Relaxed surfaces of Hf4ZrC4 (C2/m)

Miller indices refer to the conventional cell with roughly a = 10.9 Å, b = 3.3 Å, c = 8.1 Å, beta = 119.5°. A slab's termination, or an adsorbate's site, needn't be the most stable one. Unless it was free, the lattice is the bulk crystal's, which may come from another functional.

A (001) slab with F added as an adsorbate (C24FHf24Zr6), relaxed in r2SCAN with the first 27 atoms held:
55
Lattice="-4.9583 5.4534 0 -4.9583 -5.4534 0 0 0 27.4778" pbc="T T F"
Hf -4.958 -2.44 6.35
Hf -6.611 3.013 6.35
Hf -3.306 3.013 6.35
C -6.611 -1.099 6.839
C -3.306 -1.099 6.839
C -4.958 4.355 6.839
Hf -8.264 0.423 7.618
Hf -4.958 0.423 7.618
Hf -1.653 0.423 7.618
C -4.958 -3.532 8.229
C -6.611 1.921 8.229
C -3.306 1.921 8.229
Zr -6.611 -2.017 9.018
Zr -3.306 -2.017 9.018
Zr -4.958 3.437 9.018
C -8.264 -0.473 9.685
C -4.958 -0.473 9.685
C -1.653 -0.473 9.685
Hf -4.958 -4.476 10.311
Hf -6.611 0.978 10.311
Hf -3.306 0.978 10.311
C -6.611 -2.992 11.134
C -3.306 -2.992 11.134
C -4.958 2.461 11.134
Hf -8.264 -1.605 11.718
Hf -4.958 -1.605 11.718
Hf -1.653 -1.605 11.718
Hf -8.264 1.602 13.258
Hf -4.962 1.599 13.257
Hf -1.65 1.599 13.257
C -4.963 -2.466 13.845
C -6.607 2.987 13.845
C -3.306 2.989 13.84
Hf -6.612 -0.979 14.665
Hf -3.306 -0.988 14.664
Hf -4.958 4.475 14.665
C -8.264 0.475 15.29
C -4.961 0.467 15.293
C -1.651 0.467 15.293
Zr -3.306 2.009 15.945
Zr -4.953 -3.444 15.962
Zr -6.617 2.009 15.962
C -3.306 -1.928 16.749
C -6.623 -1.924 16.759
C -4.948 3.529 16.759
Hf -8.264 -0.41 17.348
Hf -4.958 -0.425 17.353
Hf -1.654 -0.425 17.354
C -3.306 1.081 18.102
C -4.947 -4.385 18.164
C -6.624 1.069 18.164
Hf -6.636 -3.014 18.619
Hf -3.306 -3.035 18.638
Hf -4.935 2.44 18.619
F -3.306 3.627 19.518
